Relaxed structures: P4/mbm Ta3B2(100) on Fm-3m Li2Te(110)

6 cells of Ta3B2(100) on 4 of Li2Te(110), with [001] along [001]; the film is strained by −0.9% and −1.2% in the plane and +0.5% along its normal. The learned potential PET-MAD placed the film on the substrate, for up to three pairs of terminations. DFT then relaxed up to 6 Å on each side of the interface, with the rest of the substrate held and the rest of the film rigid, and the same atoms of each slab alone.

The strained slab of P4/mbm Ta3B2(100) alone (48 B and 72 Ta atoms), relaxed in r2SCAN+rVV10:
120
Lattice="0 6.484 0 -18.3396 0 0 0 0 25.6" pbc="T T F"
B -15.929 0.776 7.065
B -9.816 0.776 7.065
B -3.702 0.776 7.065
B -15.929 4.018 7.065
B -9.816 4.018 7.065
B -3.702 4.018 7.065
Ta -17.532 2.397 7.295
Ta -11.419 2.397 7.295
Ta -5.305 2.397 7.295
Ta -17.532 5.639 7.295
Ta -11.419 5.639 7.295
Ta -5.305 5.639 7.295
Ta -14.532 2.397 8.052
Ta -8.419 2.397 8.052
Ta -2.306 2.397 8.052
Ta -14.532 5.639 8.052
Ta -8.419 5.639 8.052
Ta -2.306 5.639 8.052
B -12.767 0.776 8.565
B -6.654 0.776 8.565
B -0.54 0.776 8.565
B -12.767 4.018 8.565
B -6.654 4.018 8.565
B -0.54 4.018 8.565
Ta -16.541 0.776 9.275
Ta -10.427 0.776 9.275
Ta -4.314 0.776 9.275
Ta -16.541 4.018 9.275
Ta -10.427 4.018 9.275
Ta -4.314 4.018 9.275
B -14.139 0.776 9.839
B -8.026 0.776 9.839
B -1.912 0.776 9.839
B -14.139 4.018 9.839
B -8.026 4.018 9.839
B -1.912 4.018 9.839
Ta -12.423 2.397 10.337
Ta -6.31 2.397 10.337
Ta -0.196 2.397 10.337
Ta -12.423 5.639 10.337
Ta -6.31 5.639 10.337
Ta -0.196 5.639 10.337
Ta -15.424 2.397 11.225
Ta -9.311 2.397 11.225
Ta -3.198 2.397 11.225
Ta -15.424 5.639 11.225
Ta -9.311 5.639 11.225
Ta -3.198 5.639 11.225
B -17.203 0.776 11.672
B -11.09 0.776 11.672
B -4.976 0.776 11.672
B -17.203 4.018 11.672
B -11.09 4.018 11.672
B -4.976 4.018 11.672
Ta -13.478 0.775 12.34
Ta -7.365 0.775 12.34
Ta -1.252 0.775 12.34
Ta -13.478 4.017 12.34
Ta -7.365 4.017 12.34
Ta -1.252 4.017 12.34
B -15.869 0.779 13.013
B -9.756 0.779 13.013
B -3.643 0.779 13.013
B -15.869 4.021 13.013
B -9.756 4.021 13.013
B -3.643 4.021 13.013
Ta -17.619 2.397 13.43
Ta -11.505 2.397 13.43
Ta -5.392 2.397 13.43
Ta -17.619 5.639 13.43
Ta -11.505 5.639 13.43
Ta -5.392 5.639 13.43
Ta -14.566 2.397 14.335
Ta -8.453 2.397 14.335
Ta -2.34 2.397 14.335
Ta -14.566 5.639 14.335
Ta -8.453 5.639 14.335
Ta -2.34 5.639 14.335
B -12.82 0.775 14.744
B -6.707 0.775 14.744
B -0.593 0.775 14.744
B -12.82 4.017 14.744
B -6.707 4.017 14.744
B -0.593 4.017 14.744
Ta -16.523 0.775 15.435
Ta -10.41 0.775 15.435
Ta -4.296 0.775 15.435
Ta -16.523 4.017 15.435
Ta -10.41 4.017 15.435
Ta -4.296 4.017 15.435
B -14.182 0.774 16.156
B -8.069 0.774 16.156
B -1.955 0.774 16.156
B -14.182 4.016 16.156
B -8.069 4.016 16.156
B -1.955 4.016 16.156
Ta -12.441 2.395 16.504
Ta -6.328 2.395 16.504
Ta -0.215 2.395 16.504
Ta -12.441 5.637 16.504
Ta -6.328 5.637 16.504
Ta -0.215 5.637 16.504
Ta -15.477 2.396 17.442
Ta -9.364 2.396 17.442
Ta -3.251 2.396 17.442
Ta -15.477 5.638 17.442
Ta -9.364 5.638 17.442
Ta -3.251 5.638 17.442
B -17.276 0.775 17.645
B -11.163 0.775 17.645
B -5.05 0.775 17.645
B -17.276 4.017 17.645
B -11.163 4.017 17.645
B -5.05 4.017 17.645
Ta -13.315 0.776 18.498
Ta -7.202 0.776 18.498
Ta -1.089 0.776 18.498
Ta -13.315 4.018 18.498
Ta -7.202 4.018 18.498
Ta -1.089 4.018 18.498
